Relaxed point defects in Au2Sc (I4/mmm)

Each is one defect in a periodic cell, named by the atoms that it adds and removes. Nearby atoms may have rearranged, and its site needn't be the most stable one. Unless it was free, the lattice is the bulk crystal's, which may come from another functional.

One Sc vacancy (Au32Sc15), relaxed in r2SCAN:
47
Lattice="7.0845 7.0845 0 0 -7.0845 8.7567 14.1691 -14.1691 17.5135" pbc="T T T"
Sc 3.542 3.542 0
Au 3.535 0 2.947
Au 7.085 3.55 2.947
Sc 1.766 -1.766 4.366
Sc 5.319 -1.766 4.391
Sc 5.319 1.766 4.391
Sc 8.85 1.766 4.391
Au 3.542 -3.542 5.812
Au 7.085 0 5.823
Au 1.741 -5.344 7.349
Au 5.321 -5.321 7.328
Au 5.344 -1.741 7.349
Au 8.825 -1.741 7.349
Sc 3.504 -7.085 8.757
Sc 7.085 -7.085 8.757
Sc 7.085 -3.504 8.757
Sc 10.627 -3.542 8.757
Au 5.321 -5.321 10.185
Au 8.848 -5.321 10.185
Au 12.405 -1.764 10.185
Au 8.825 -1.741 10.165
Au 7.085 -7.085 11.707
Au 10.634 -7.085 11.704
Au 10.627 -3.542 11.702
Au 14.169 -3.55 11.704
Sc 8.85 -8.85 13.147
Sc 12.404 -5.319 13.123
Au 7.085 -10.619 14.566
Au 10.627 -10.627 14.569
Au 10.619 -7.085 14.566
Au 14.169 -7.085 14.564
Au 8.848 -12.405 16.085
Au 12.428 -12.428 16.106
Au 12.405 -8.848 16.085
Au 15.933 -8.848 16.085
Sc 10.665 -14.169 17.513
Sc 14.169 -10.665 17.513
Au 12.428 -12.428 18.921
Au 15.91 -12.428 18.921
Au 15.933 -8.848 18.942
Au 19.513 -8.825 18.921
Au 14.169 -14.169 20.447
Au 17.711 -10.627 20.458
Sc 12.404 -15.935 21.88
Sc 15.935 -12.404 21.88
Au 14.169 -17.719 23.323
Au 17.719 -14.169 23.323

One Au vacancy (Au31Sc16), relaxed in r2SCAN:
47
Lattice="7.0845 7.0845 0 0 -7.0845 8.7567 14.1691 -14.1691 17.5135" pbc="T T T"
Sc 3.542 3.542 0
Au 3.512 0 2.942
Au 7.085 3.573 2.942
Sc 5.313 1.772 4.378
Au 3.542 -3.542 5.8
Au 7.085 0 5.807
Au 1.771 -5.314 7.331
Au 5.319 -5.319 7.324
Au 5.314 -1.771 7.331
Au 8.855 -1.771 7.331
Sc 3.539 -7.085 8.758
Sc 7.085 -7.085 8.758
Sc 7.085 -3.539 8.758
Sc 10.627 -3.542 8.757
Au 5.312 -5.312 10.187
Au 8.857 -5.312 10.187
Au 12.396 -1.773 10.187
Au 8.83 -1.745 10.199
Au 7.085 -7.085 11.705
Au 10.657 -7.085 11.699
Au 14.169 -3.573 11.699
Au 10.627 -3.542 11.705
Sc 5.313 -8.857 13.134
Sc 8.857 -8.857 13.134
Sc 8.857 -5.313 13.134
Sc 12.415 -5.33 13.122
Au 14.169 -7.085 14.423
Au 7.085 -10.631 14.561
Au 10.627 -10.627 14.556
Au 10.631 -7.085 14.561
Au 8.85 -12.404 16.081
Au 12.398 -12.398 16.088
Au 12.404 -8.85 16.081
Au 15.934 -8.85 16.081
Sc 10.63 -14.169 17.515
Sc 14.169 -14.169 17.526
Sc 14.169 -10.63 17.515
Au 15.942 -8.857 18.944
Au 12.424 -12.424 18.956
Au 15.914 -12.424 18.956
Au 19.508 -8.83 18.956
Au 17.711 -10.627 20.461
Sc 12.415 -15.923 21.879
Sc 15.923 -15.923 21.879
Sc 15.923 -12.415 21.879
Au 14.169 -17.708 23.317
Au 17.708 -14.169 23.317
